Relaxed surfaces of AlPd5Te (P4/mmm)

Miller indices refer to the conventional cell with roughly a = 4.0 Å, c = 7.2 Å. A slab's termination, or an adsorbate's site, needn't be the most stable one. Unless it was free, the lattice is the bulk crystal's, which may come from another functional.

A (001) slab (4 Al, 20 Pd and 4 Te atoms), relaxed in r2SCAN with the first 10 atoms held:
28
Lattice="5.6729 0 0 0 5.6729 0 0 0 28.814" pbc="T T F"
Pd 1.418 1.418 12.597
Pd 4.255 1.418 12.597
Pd 1.418 4.255 12.597
Pd 4.255 4.255 12.597
Te 2.836 0 14.407
Te 0 2.836 14.407
Pd 1.418 1.418 16.217
Pd 4.255 1.418 16.217
Pd 1.418 4.255 16.217
Pd 4.255 4.255 16.217
Te 2.836 0 7.299
Pd 1.391 1.446 8.953
Pd 4.282 1.446 8.953
Pd 1.391 4.227 8.953
Pd 4.282 4.227 8.953
Al 0 0 10.661
Al 2.836 2.836 10.661
Pd 2.836 0 10.783
Pd 0 2.836 10.785
Pd 2.836 0 18.029
Pd 0 2.836 18.031
Al 0 0 18.153
Al 2.836 2.836 18.153
Pd 1.446 1.391 19.861
Pd 4.227 1.391 19.861
Pd 1.446 4.282 19.861
Pd 4.227 4.282 19.861
Te 0 2.836 21.515

A (001) slab (2 Al, 10 Pd and 2 Te atoms), relaxed in r2SCAN with the first 7 atoms held:
14
Lattice="4.0114 0 0 0 4.0114 0 0 0 27.0041" pbc="T T F"
Al 0 0 10.773
Pd 2.006 2.006 10.773
Pd 2.006 0 12.597
Pd 0 2.006 12.597
Te 2.006 2.006 14.407
Pd 2.006 0 16.217
Pd 0 2.006 16.217
Te 2.006 2.006 7.233
Pd 2.006 0 8.956
Pd 0 2.006 8.956
Pd 2.006 2.006 18.022
Al 0 0 18.138
Pd 2.006 0 19.801
Pd 0 2.006 19.801
